Relaxed surfaces of Ca3V4O13 (C2/c)

Miller indices refer to the conventional cell with roughly a = 14.9 Å, b = 8.3 Å, c = 9.7 Å, beta = 97.6°. A slab's termination, or an adsorbate's site, needn't be the most stable one. Unless it was free, the lattice is the bulk crystal's, which may come from another functional.

A (100) slab (12 Ca, 52 O and 16 V atoms), relaxed in r2SCAN:
80
Lattice="8.4548 0 0 0 9.6655 0 0 0 27.5559" pbc="T T F"
O 3.619 1.611 7.643
O 5.759 3.342 7.579
O 4.836 6.444 7.643
O 2.696 8.175 7.579
Ca 1.56 0.553 7.899
Ca 6.895 5.386 7.899
O 7.623 0.473 8.184
O 0.831 5.305 8.184
V 4.489 2.753 8.452
V 3.966 7.586 8.452
O 0.924 2.596 8.846
O 3.376 4.072 8.789
O 7.531 7.429 8.846
O 5.078 8.905 8.789
V 1.606 4.13 9.088
V 6.848 8.963 9.088
O 7.084 4.45 9.909
O 1.371 9.283 9.909
O 5.125 2.099 10.054
O 3.33 6.932 10.054
Ca 7.591 2.116 10.3
Ca 0.864 6.949 10.3
O 1.398 4.614 10.691
O 7.057 9.446 10.691
V 1.596 0.141 11.5
V 6.858 4.974 11.5
O 3.367 0.297 11.671
V 4.481 1.648 11.684
O 5.088 5.13 11.671
V 3.974 6.481 11.684
O 0.855 1.631 11.808
O 7.599 6.463 11.808
O 3.675 2.897 12.357
O 7.491 3.743 12.43
O 4.779 7.73 12.357
O 0.964 8.576 12.43
O 5.77 1.255 12.672
O 2.684 6.088 12.672
Ca 1.523 3.706 12.81
Ca 6.932 8.538 12.81
Ca 5.75 2.314 14.746
Ca 2.705 7.147 14.746
O 1.543 4.764 14.884
O 6.912 9.597 14.884
O 3.263 2.277 15.126
O 5.192 7.109 15.126
O 7.903 3.122 15.199
O 0.552 7.955 15.199
O 5.083 4.389 15.748
O 3.372 9.222 15.748
O 0.86 0.89 15.885
V 0.253 4.372 15.872
O 7.595 5.723 15.885
V 8.201 9.204 15.872
V 2.631 1.046 16.055
V 5.824 5.879 16.055
O 5.626 1.406 16.865
O 2.829 6.239 16.865
Ca 3.363 3.903 17.256
Ca 5.091 8.736 17.256
O 0.897 3.921 17.502
O 7.557 8.753 17.502
O 2.856 1.57 17.647
O 5.599 6.402 17.647
V 5.834 1.89 18.468
V 2.621 6.722 18.468
O 5.151 3.423 18.71
O 3.303 8.256 18.71
O 7.604 1.948 18.767
O 0.851 6.78 18.767
V 0.261 3.267 19.104
V 8.193 8.1 19.104
O 5.059 0.714 19.372
O 3.396 5.547 19.372
Ca 2.667 0.634 19.657
Ca 5.788 5.467 19.657
O 7.846 4.408 19.912
O 0.609 9.241 19.912
O 1.532 2.677 19.977
O 6.923 7.51 19.977

A (11-1) slab (12 Ca, 52 O and 16 V atoms), relaxed in r2SCAN with the first 32 atoms held:
80
Lattice="8.5442 0 0 3.0184 11.5918 0 0 0 26.5219" pbc="T T F"
O 3.271 4.562 10.974
O 5.675 6.6 11.23
O 3.403 8.7 11.407
V 4.122 3.198 11.5
Ca 5.005 10.34 11.515
V 8.38 10.865 11.807
O 9.306 9.393 11.929
V 7.944 1.461 12.084
Ca 3.621 6.431 12.334
O 6.32 0.699 12.426
Ca 7.137 5.173 12.427
O 0.624 0.447 12.458
O 3.205 2.211 12.488
O 5.442 3.627 12.454
O 6.976 10.675 12.697
O 8.123 2.872 12.964
O 9.143 5.473 13.558
O 4.765 9.262 13.825
O 5.518 6.134 14.034
Ca 1.585 3.172 14.095
O 3.28 4.719 14.068
O 2.402 7.647 14.096
O 8.098 7.899 14.064
Ca 5.101 1.915 14.188
V 9.323 6.884 14.438
O 10.978 10.544 14.593
V 3.361 9.072 14.715
V 4.6 5.147 15.022
Ca 6.736 9.597 15.007
O 8.337 11.237 15.115
O 3.048 1.745 15.292
O 5.451 3.783 15.548
O 5.152 1.509 7.468
O 8.537 0.422 7.818
O 3.938 3.989 7.778
O 8.976 5.305 7.794
O 6.679 3.682 8.242
V 5.069 2.938 8.318
Ca 4.003 9.892 8.392
Ca 6.412 0.062 8.615
O 6.686 6.581 8.592
V 7.651 5.093 8.737
O 1.543 2.681 8.792
Ca 2.33 5.105 8.992
O 3.972 6.993 9.004
V 0.754 1.289 9.1
O 10.477 9.585 9.24
O 1.746 0.048 9.701
V 5.476 7.282 9.672
O 5.64 8.985 9.667
O 4.773 2.433 10.012
O 7.979 11.096 10.243
O 7.93 1.547 10.301
O 8.133 4.88 10.308
O 10.108 7.037 10.55
V 10.424 8.643 10.7
V 9.86 11.294 15.822
O 7.158 1.308 15.972
O 9.133 3.466 16.214
O 9.336 6.798 16.221
O 3.762 8.841 16.279
O 3.949 5.912 16.51
V 3.246 1.063 16.85
O 6.976 8.298 16.821
O 6.1 10.952 16.855
O 9.807 10.352 17.282
V 7.968 7.056 17.421
O 4.75 1.352 17.518
Ca 6.392 3.24 17.53
O 7.179 5.664 17.73
V 1.071 3.252 17.785
O 2.036 1.764 17.93
Ca 2.31 8.283 17.907
Ca 7.738 10.045 18.13
V 3.653 5.407 18.204
O 2.043 4.664 18.28
O 8.291 3.04 18.728
O 4.784 4.357 18.744
O 8.729 7.924 18.704
O 3.57 6.836 19.054

A (001) slab (18 Ca, 78 O and 24 V atoms), relaxed in r2SCAN:
120
Lattice="8.4548 0 0 -4.2274 7.4251 0 0 0 45.9942" pbc="T T F"
O 0.929 0.213 7.793
O 3.392 0.054 9.207
V 1.563 0.389 9.235
O 1.458 5.815 9.506
O 1.07 1.902 9.943
V 0.319 6.729 10.249
O -3.395 6.71 10.354
O 4.036 3.216 10.818
Ca 1.762 3.904 10.793
O 5.444 0.702 11.105
O -0.445 5.666 11.293
Ca 7.984 0.806 11.451
V 4.75 2.169 11.866
Ca -2.675 5.356 12.023
O 3.105 5.681 12.295
O 0.797 2.597 12.623
O 6.029 3.002 12.564
O 3.544 1.753 13.064
O -2.911 7.391 13.219
V 1.808 1.565 13.509
O 7.111 0.586 13.682
V 2.526 6.363 13.716
O 0.748 6.186 13.823
O -1.704 4.948 14.362
Ca -1.473 2.59 14.857
O 1.526 1.82 15.123
V -0.359 5.649 15.058
O 3.263 5.67 15.067
O 4.789 2.122 15.67
Ca -3.403 7.035 15.804
O 0.388 4.487 15.957
O -0.923 7.082 15.983
O 7.6 1.071 16.596
V 3.984 1.185 16.748
Ca 2.663 4.299 16.9
O 5.178 4.822 17.028
O 2.855 2.103 17.555
V 6.904 0.458 18.013
O 5.129 0.703 17.96
O 2.866 6.215 18.166
O -2.869 7.157 18.224
V -2.627 5.501 18.41
O -0.841 5.282 18.507
O 1.466 3.902 19.105
O 7.555 1.102 19.411
Ca 1.502 1.614 19.561
V 0.246 4.815 19.787
O 5.119 4.917 19.831
O 3.683 1.28 20.423
O 0.953 6.281 20.613
Ca 3.411 6.296 20.613
O -0.598 3.881 20.829
O 0.918 0.236 21.402
V 4.518 0.332 21.458
Ca 5.674 3.527 21.677
O 3.261 4.027 21.797
O 5.759 1.238 22.112
O -0.81 7.303 22.733
V -2.593 7.072 22.815
O -2.847 5.416 22.983
O 2.847 6.344 23.012
V 2.593 4.688 23.179
O 0.81 4.457 23.261
O -1.532 3.097 23.882
O 0.966 0.309 24.197
Ca 7.008 0.809 24.317
V -0.29 4.003 24.536
O 3.31 4.099 24.592
O 4.825 0.454 25.166
O -0.953 5.479 25.381
Ca 5.043 5.465 25.382
O 0.544 3.055 25.571
O 3.336 6.843 26.163
V -0.246 6.945 26.207
Ca 2.725 2.721 26.433
O 5.127 3.234 26.583
O 2.762 0.434 26.889
O 0.841 6.478 27.487
V 2.627 6.26 27.584
O 2.869 4.604 27.77
O -2.866 5.545 27.828
O -0.902 3.632 28.034
V 5.778 3.877 27.981
O 1.372 2.232 28.439
O 3.277 6.938 28.966
Ca 1.565 0.036 29.094
V 0.243 3.15 29.246
O 5.082 3.264 29.398
O 0.923 4.679 30.012
O -0.388 7.273 30.037
Ca 3.403 4.725 30.19
O -0.561 2.214 30.325
O 2.701 2.515 30.871
O -3.263 6.09 30.927
V 0.359 6.112 30.936
Ca 5.701 1.745 31.137
O 1.704 6.812 31.632
O -0.748 5.575 32.171
O 5.571 3.749 32.312
V -2.526 5.398 32.278
V 2.42 2.77 32.486
O 2.911 4.369 32.775
O 0.683 2.582 32.93
O 6.653 1.334 33.431
O 3.43 1.738 33.371
O -3.105 6.08 33.699
Ca 2.675 6.404 33.971
V -0.523 2.166 34.128
Ca 4.698 3.529 34.543
O 0.445 6.094 34.701
O -1.216 3.633 34.889
Ca 2.466 0.431 35.201
O 0.191 1.12 35.177
O 3.395 5.05 35.64
V -0.319 5.031 35.745
O 3.157 2.433 36.052
O -1.458 5.945 36.488
V 2.664 3.946 36.759
O 0.835 4.282 36.787
O 3.298 4.122 38.201

A (010) slab (30 Ca, 130 O and 40 V atoms), relaxed in r2SCAN:
200
Lattice="9.6655 0 0 2.3737 14.6593 0 0 0 35.6075" pbc="T T F"
O 5.186 1.084 6.541
O 11.686 13.576 6.541
V 5.849 1.151 7.973
O 0.478 2.033 7.996
O 6.729 12.626 7.996
V 11.023 13.509 7.973
O 7.249 0 8.215
O 5.964 2.765 8.508
O 9.096 5.579 8.496
Ca 3.603 7.33 8.546
O 7.776 9.08 8.496
O 10.907 11.894 8.508
O 5.985 6.822 8.635
O 10.887 7.837 8.635
O 2.254 5.402 8.781
O 4.952 9.257 8.781
Ca 7.024 4.762 9.15
V 10.496 6.23 9.108
V 6.376 8.429 9.108
Ca 9.848 9.897 9.15
O 4.747 0.518 9.28
O 2.459 14.141 9.28
V 0.398 1.333 9.427
V 6.808 13.326 9.427
Ca 3.779 2.707 9.92
Ca 3.427 11.953 9.92
O 1.881 1.548 10.289
O 8.717 1.932 10.307
O 4.78 4.759 10.312
O 2.427 9.901 10.312
O 8.154 12.728 10.307
O 5.325 13.111 10.289
Ca 7.249 0 10.638
O 10.273 6.274 10.928
O 3.603 7.33 10.897
O 6.599 8.385 10.928
O 7.941 4.855 11.311
O 8.931 9.804 11.311
V 4.212 5.735 11.555
V 2.995 8.925 11.555
Ca 2.416 0 11.923
O 6.642 1.626 12.13
V 9.072 5.802 12.077
V 7.8 8.858 12.077
O 10.229 13.033 12.13
O 3.901 1.992 12.156
O 3.305 12.667 12.156
O 3.019 4.973 12.364
O 4.187 9.686 12.364
O 9.609 0.424 12.507
O 7.263 14.235 12.507
Ca 8.761 2.639 12.577
Ca 8.11 12.02 12.577
O 5.53 5.981 12.664
O 1.677 8.678 12.664
O 8.436 7.33 12.848
V 5.191 1.183 12.862
V 11.681 13.477 12.862
O 9.703 4.803 13.237
O 7.169 9.856 13.237
O 1.29 2.535 13.811
O 5.916 12.124 13.811
O 2.416 0 14.435
V 5.645 6.198 14.45
V 1.562 8.462 14.45
Ca 2.138 4.719 14.557
Ca 5.068 9.94 14.557
O 5.292 1.367 14.65
O 1.187 6.847 14.721
O 6.019 7.813 14.721
O 11.58 13.292 14.65
O 7.822 2.303 14.794
O 9.05 12.356 14.794
V 1.823 1.608 15.063
O 6.924 5.355 15.117
O 9.948 9.304 15.117
V 5.384 13.051 15.063
O 4.159 5.798 15.154
O 3.047 8.861 15.154
Ca 8.436 7.33 15.277
V 6.666 1.617 15.705
V 10.206 13.043 15.705
O 2.925 2.558 15.86
O 4.282 12.102 15.86
O 0.484 1.371 16.146
O 6.723 13.289 16.146
O 7.249 0 16.351
Ca 3.603 7.33 16.82
O 6.183 2.651 16.947
O 10.689 12.008 16.947
O 2.067 5.273 17.017
O 8.98 5.825 16.987
O 7.892 8.834 16.987
O 5.139 9.386 17.017
O 5.969 6.878 17.444
O 10.903 7.781 17.444
Ca 6.946 4.768 17.517
Ca 9.926 9.891 17.517
V 10.484 6.169 17.679
V 6.388 8.49 17.679
V 0.368 1.161 17.928
V 6.838 13.499 17.928
Ca 3.906 2.561 18.091
Ca 3.3 12.098 18.091
O 4.884 0.451 18.164
O 2.323 14.208 18.164
O 1.872 1.504 18.62
O 8.785 2.056 18.59
O 8.087 12.603 18.59
O 5.334 13.155 18.62
O 4.67 4.678 18.66
O 2.537 9.981 18.66
Ca 7.249 0 18.788
O 3.603 7.33 19.256
O 10.368 5.959 19.461
O 6.504 8.7 19.461
O 7.928 4.772 19.747
O 8.944 9.887 19.747
V 4.186 5.713 19.902
V 3.02 8.946 19.902
Ca 2.416 0 20.331
O 6.693 1.531 20.453
O 3.928 1.974 20.49
V 9.029 5.721 20.545
V 7.842 8.938 20.545
O 3.279 12.685 20.49
O 10.179 13.128 20.453
O 3.03 5.026 20.814
O 4.176 9.633 20.814
O 9.665 0.483 20.887
O 7.207 14.176 20.887
O 5.561 5.963 20.957
O 1.646 8.696 20.957
Ca 8.714 2.61 21.05
Ca 8.158 12.049 21.05
V 5.208 1.132 21.158
O 8.436 7.33 21.172
V 11.664 13.527 21.158
O 9.562 4.794 21.797
O 7.31 9.865 21.797
O 1.149 2.526 22.371
O 6.057 12.133 22.371
V 5.662 6.147 22.746
V 1.545 8.512 22.746
O 2.416 0 22.76
O 5.323 1.348 22.944
O 11.549 13.311 22.944
Ca 2.091 4.69 23.03
Ca 5.116 9.969 23.03
O 1.244 6.905 23.1
O 5.963 7.754 23.1
O 7.833 2.357 23.244
O 9.039 12.303 23.244
V 1.78 1.528 23.53
O 6.951 5.337 23.452
O 4.21 5.703 23.477
O 2.997 8.956 23.477
O 9.921 9.322 23.452
V 5.426 13.131 23.53
Ca 8.436 7.33 23.684
V 6.641 1.595 24.052
V 10.231 13.064 24.052
O 2.912 2.474 24.297
O 4.295 12.185 24.297
O 7.249 0 24.711
O 0.58 1.056 24.68
O 6.627 13.603 24.68
Ca 3.603 7.33 24.97
O 6.073 2.571 25.295
O 2.135 5.398 25.3
O 8.971 5.781 25.318
O 7.901 8.878 25.318
O 5.072 9.261 25.3
O 10.799 12.088 25.295
Ca 7.073 4.623 25.687
Ca 9.799 10.036 25.687
V 10.454 5.997 26.18
V 6.418 8.662 26.18
O 6.105 6.811 26.327
O 10.767 7.848 26.327
V 0.356 1.1 26.5
Ca 3.829 2.567 26.458
Ca 3.378 12.092 26.458
V 6.85 13.56 26.5
O 8.598 1.927 26.827
O 8.274 12.732 26.827
O 4.867 0.507 26.972
O 2.339 14.152 26.972
Ca 7.249 0 27.061
O 1.756 1.75 27.112
O 4.888 4.564 27.099
O 2.319 10.095 27.099
O 5.451 12.909 27.112
O 3.603 7.33 27.392
O 10.375 5.297 27.612
V 5.004 6.179 27.635
V 2.203 8.48 27.635
O 6.497 9.363 27.612
O 5.667 6.246 29.067
O 1.54 8.413 29.067

A (111) slab (12 Ca, 52 O and 16 V atoms), relaxed in r2SCAN with the first 40 atoms held:
80
Lattice="8.5442 0 0 2.8405 12.5234 0 0 0 29.147" pbc="T T F"
Ca 2.197 9.238 11.869
O 0.606 1.703 12.035
O 5.273 2.449 11.992
V 1 0.134 12.263
O 10.981 11.749 12.311
O 3.102 4.121 12.511
Ca 6.959 5.824 12.525
O 6.439 9.884 12.676
O 8.965 4.81 13.108
V 4.422 3.311 13.172
O 3.798 9.559 13.48
O 5.497 7.35 13.593
O 7.648 12.333 13.566
Ca 3.443 6.24 13.715
O 9.961 7.811 13.735
V 5.356 9.02 13.823
O 4.8 12.429 13.801
O 5.34 4.521 13.869
V 3.583 0.434 14.448
O 3.742 2.169 14.385
V 9.145 4.325 14.699
O 8.986 2.59 14.762
O 7.388 0.238 15.278
O 2.224 4.853 15.346
V 10.212 8.263 15.324
O 5.607 9.471 15.412
Ca 3.581 11.042 15.432
O 7.92 4.949 15.581
O 10.071 9.933 15.554
O 3.225 7.724 15.667
V 8.305 1.448 15.975
O 6.603 12.473 16.039
O 9.128 7.399 16.471
O 1.081 0.638 16.636
Ca 8.609 11.459 16.622
O 4.587 5.534 16.836
V 3.183 4.625 16.884
O 3.577 3.057 17.112
O 7.455 2.31 17.155
Ca 4.827 8.044 17.278
O 4.545 9.64 7.631
O 2.659 0.031 8.211
O 4.516 7.254 9.066
V 4.662 9.087 9.107
V 3.005 0.565 9.661
O 2.526 2.225 9.815
O 3.028 4.921 9.758
O 4.716 0.728 9.903
Ca 4.578 3.142 9.929
O 6.3 9.507 9.876
O 3.406 9.656 10.034
V 4.056 6.15 10.322
O 5.451 5.254 10.837
O 4.91 12.192 10.989
Ca 1.472 3.691 11.091
O 8.716 10.26 11.199
V 7.317 9.3 11.257
O 7.744 7.706 11.457
Ca 6.008 0.011 11.636
O 3.295 7.004 11.568
Ca 6.72 4.749 17.511
O 3.729 10.279 17.579
O 7.824 9.577 17.691
O 6.852 7.022 17.948
V 8.251 7.983 17.89
Ca 2.711 1.068 18.056
O 2.114 5.09 18.158
O 10.117 12.028 18.31
V 2.968 11.132 18.825
O 3.618 7.627 19.113
Ca 8.149 1.617 19.218
O 8.011 4.032 19.244
O 1.657 2.534 19.332
O 9.267 7.776 19.271
O 3.996 12.362 19.389
V 1.178 4.194 19.486
V 2.362 8.196 20.04
O 2.508 10.028 20.081
O 1.524 4.728 20.936
O 2.478 7.643 21.516

A (10-1) slab (18 Ca, 78 O and 24 V atoms), relaxed in r2SCAN with the first 40 atoms held:
120
Lattice="8.4548 0 0 0 16.3727 0 0 0 27.7307" pbc="T T F"
O 5.176 8.133 11.837
O 7.506 16.32 11.837
O 1.382 1.775 11.961
Ca 2.751 7.67 12.019
O 2.846 9.962 11.961
Ca 1.476 15.856 12.019
O 4.792 5.062 12.273
O 7.89 13.248 12.273
V 6.833 1.293 12.561
V 5.85 9.48 12.561
O 5.05 1.154 12.765
O 7.632 9.341 12.765
O 7.55 4.799 13.682
V 3.953 4.915 13.667
O 2.715 6.041 13.674
O 5.132 12.985 13.682
V 0.275 13.101 13.667
O 1.512 14.227 13.674
Ca 0.817 3.228 13.865
O 3.281 3.228 13.865
O 0.946 11.415 13.865
Ca 3.41 11.415 13.865
O 7.55 1.658 14.049
O 5.132 9.845 14.049
O 2.715 0.416 14.057
V 3.953 1.542 14.063
O 1.512 8.603 14.057
V 0.275 9.728 14.063
O 5.05 5.303 14.966
O 7.632 13.489 14.966
V 6.833 5.163 15.17
V 5.85 13.35 15.17
O 4.792 1.395 15.457
O 7.89 9.582 15.457
Ca 1.476 6.973 15.711
Ca 2.751 15.16 15.711
O 1.382 4.681 15.77
O 2.846 12.868 15.77
O 7.506 6.51 15.894
O 5.176 14.696 15.894
O 3.454 7.396 7.313
O 0.774 15.582 7.313
O 4.143 3.188 7.786
Ca 4.68 5.478 7.837
O 0.085 11.374 7.786
Ca 8.002 13.664 7.837
O 0.53 7.427 8.027
O 3.697 15.613 8.027
V 2.302 7.103 8.48
O 6.166 7.079 8.548
V 1.925 15.289 8.48
O 6.516 15.266 8.548
O 2.628 5.534 8.879
O 1.6 13.72 8.879
V 7.637 7.662 9.11
V 5.045 15.848 9.11
V 4.694 2.88 9.293
V 7.988 11.066 9.293
O 5.469 1.224 9.353
O 7.213 9.41 9.353
O 0.675 2.776 9.48
O 5.742 4.182 9.522
O 3.552 10.962 9.48
O 6.941 12.369 9.522
Ca 7.872 0.948 9.645
Ca 4.811 9.134 9.645
O 2.786 8.038 9.832
O 1.442 16.224 9.832
O 3.399 2.985 10.433
O 0.828 11.171 10.433
O 7.979 6.912 10.532
O 4.703 15.099 10.532
V 1.617 3.029 10.826
V 2.61 11.215 10.826
Ca 7.104 4.866 11.383
Ca 5.578 13.052 11.383
O 7.063 2.535 11.469
O 5.619 10.721 11.469
O 1.057 4.379 11.66
O 3.17 12.566 11.66
O 1.057 2.078 16.071
O 3.17 10.264 16.071
Ca 7.104 1.591 16.347
O 7.063 3.922 16.262
Ca 5.578 9.778 16.347
O 5.619 12.108 16.262
V 1.617 3.428 16.905
V 2.61 11.615 16.905
O 4.703 7.731 17.199
O 7.979 15.917 17.199
O 3.399 3.472 17.298
O 0.828 11.658 17.298
O 1.442 6.606 17.898
O 2.786 14.792 17.898
Ca 7.872 5.509 18.086
Ca 4.811 13.695 18.086
O 5.742 2.275 18.208
O 6.941 10.461 18.208
O 0.675 3.681 18.25
O 3.552 11.868 18.25
V 4.694 3.577 18.437
O 5.469 5.233 18.377
V 7.988 11.763 18.437
O 7.213 13.419 18.377
V 5.045 6.982 18.62
V 7.637 15.168 18.62
O 2.628 0.923 18.852
O 1.6 9.11 18.852
O 6.516 7.564 19.183
O 6.166 15.75 19.183
V 1.925 7.541 19.25
V 2.302 15.727 19.25
O 3.697 7.217 19.704
O 0.53 15.403 19.704
Ca 4.68 0.979 19.894
O 4.143 3.269 19.945
Ca 8.002 9.166 19.894
O 0.085 11.455 19.945
O 0.774 7.248 20.418
O 3.454 15.434 20.418

A (10-1) slab (30 Ca, 130 O and 40 V atoms), relaxed in r2SCAN with the first 40 atoms held:
200
Lattice="8.4548 0 0 0 16.3727 0 0 0 36.3847" pbc="T T F"
O 0.949 2.099 16.164
O 3.279 10.286 16.164
Ca 6.979 1.636 16.346
O 7.073 3.928 16.288
Ca 5.704 9.822 16.346
O 5.609 12.114 16.288
O 3.663 7.214 16.6
O 0.564 15.4 16.6
V 1.622 3.446 16.888
V 2.605 11.632 16.888
O 3.405 3.307 17.092
O 0.823 11.493 17.092
O 6.943 0.007 18.001
O 0.905 6.951 18.009
V 4.502 7.067 17.994
O 5.739 8.193 18.001
O 3.323 15.137 18.009
V 8.18 15.254 17.994
O 5.174 5.381 18.192
Ca 7.638 5.381 18.192
Ca 5.045 13.567 18.192
O 7.508 13.567 18.192
O 5.739 2.569 18.384
V 4.502 3.694 18.39
O 0.905 3.811 18.376
O 6.943 10.755 18.384
V 8.18 11.881 18.39
O 3.323 11.997 18.376
O 3.405 7.455 19.293
O 0.823 15.641 19.293
V 1.622 7.316 19.497
V 2.605 15.502 19.497
O 3.663 3.548 19.784
O 0.564 11.734 19.784
Ca 5.704 0.939 20.038
Ca 6.979 9.126 20.038
O 7.073 6.834 20.097
O 5.609 15.02 20.097
O 3.279 0.476 20.221
O 0.949 8.662 20.221
O 3.53 7.694 7.671
O 0.697 15.88 7.671
O 4.244 3.283 7.771
O 8.438 11.469 7.771
Ca 4.648 5.59 7.867
Ca 8.034 13.776 7.867
O 0.547 7.642 8.061
O 3.681 15.829 8.061
O 6.194 7.179 8.421
O 6.488 15.366 8.421
V 2.236 7.18 8.634
V 1.992 15.367 8.634
O 2.52 5.557 8.729
O 1.708 13.743 8.729
V 7.597 7.814 9.089
V 5.085 16 9.089
V 4.764 2.988 9.295
V 7.918 11.174 9.295
Ca 8.035 0.796 9.394
O 5.59 1.352 9.361
Ca 4.647 8.982 9.394
O 7.092 9.538 9.361
O 0.679 2.73 9.476
O 3.548 10.916 9.476
O 5.734 4.344 9.556
O 6.948 12.53 9.556
O 2.623 7.9 10.112
O 1.604 16.086 10.112
O 3.416 3.066 10.375
O 0.812 11.252 10.375
O 7.884 7.031 10.495
O 4.798 15.217 10.495
V 1.629 3.109 10.787
V 2.599 11.295 10.787
Ca 7.101 5.02 11.41
Ca 5.581 13.206 11.41
O 7.551 0.106 11.598
O 6.998 2.751 11.642
O 1.036 4.47 11.575
O 5.131 8.292 11.598
O 5.685 10.937 11.642
O 3.191 12.657 11.575
O 1.45 1.926 11.995
O 2.778 10.113 11.995
O 4.8 5.231 12.295
Ca 2.935 7.878 12.331
O 7.882 13.417 12.295
Ca 1.292 16.064 12.331
V 6.817 1.353 12.496
V 5.865 9.539 12.496
O 5.036 1.11 12.729
O 7.646 9.296 12.729
O 7.586 4.881 13.71
V 3.968 4.971 13.674
O 5.096 13.067 13.71
V 0.259 13.158 13.674
Ca 0.817 3.277 13.813
O 3.332 3.268 13.822
O 2.722 6.088 13.762
O 0.895 11.454 13.822
Ca 3.41 11.464 13.813
O 1.506 14.274 13.762
O 7.604 1.532 13.989
V 3.975 1.579 14.032
O 5.078 9.719 13.989
V 0.252 9.766 14.032
O 2.725 0.459 14.109
O 1.502 8.645 14.109
O 5.065 5.32 14.983
O 7.617 13.506 14.983
V 6.843 5.188 15.195
V 5.84 13.375 15.195
O 4.848 1.472 15.405
O 7.834 9.658 15.405
Ca 1.469 6.974 15.738
Ca 2.759 15.16 15.738
O 1.378 4.684 15.775
O 2.85 12.87 15.775
O 7.495 6.529 15.949
O 5.187 14.715 15.949
O 7.495 4.232 20.436
O 5.187 12.419 20.436
Ca 1.469 3.787 20.647
O 1.378 6.078 20.61
Ca 2.759 11.974 20.647
O 2.85 14.264 20.61
O 7.834 1.103 20.98
O 4.848 9.29 20.98
V 6.843 5.573 21.19
V 5.84 13.76 21.19
O 5.065 5.442 21.402
O 7.617 13.628 21.402
O 1.502 2.117 22.276
O 2.725 10.303 22.276
V 0.252 0.996 22.353
O 5.078 1.043 22.396
V 3.975 9.182 22.353
O 7.604 9.229 22.396
O 2.722 4.674 22.622
Ca 0.817 7.484 22.572
O 3.332 7.494 22.562
O 1.506 12.86 22.622
O 0.895 15.68 22.562
Ca 3.41 15.67 22.572
V 3.968 5.79 22.711
O 7.586 5.881 22.675
V 0.259 13.977 22.711
O 5.096 14.067 22.675
O 7.646 1.466 23.656
O 5.036 9.652 23.656
V 5.865 1.222 23.889
V 6.817 9.408 23.889
Ca 2.935 2.884 24.054
O 4.8 5.531 24.09
Ca 1.292 11.07 24.054
O 7.882 13.717 24.09
O 2.778 0.649 24.389
O 1.45 8.835 24.389
O 6.998 8.011 24.743
O 5.685 16.197 24.743
O 5.131 2.47 24.787
O 1.036 6.291 24.809
O 7.551 10.656 24.787
O 3.191 14.477 24.809
Ca 7.101 5.742 24.975
Ca 5.581 13.928 24.975
V 1.629 7.653 25.598
V 2.599 15.839 25.598
O 7.884 3.731 25.89
O 4.798 11.917 25.89
O 3.416 7.696 26.01
O 0.812 15.882 26.01
O 2.623 2.861 26.272
O 1.604 11.048 26.272
O 5.734 6.418 26.829
O 6.948 14.604 26.829
O 0.679 8.032 26.909
O 3.548 16.218 26.909
O 7.092 1.223 27.024
Ca 4.647 1.779 26.99
O 5.59 9.41 27.024
Ca 8.035 9.966 26.99
V 4.764 7.774 27.09
V 7.918 15.96 27.09
V 7.597 2.948 27.296
V 5.085 11.134 27.296
O 2.52 5.205 27.655
O 1.708 13.391 27.655
V 2.236 3.581 27.75
V 1.992 11.768 27.75
O 6.194 3.582 27.964
O 6.488 11.769 27.964
O 0.547 3.119 28.324
O 3.681 11.306 28.324
Ca 4.648 5.172 28.517
Ca 8.034 13.358 28.517
O 4.244 7.479 28.613
O 8.438 15.665 28.613
O 3.53 3.068 28.714
O 0.697 11.254 28.714
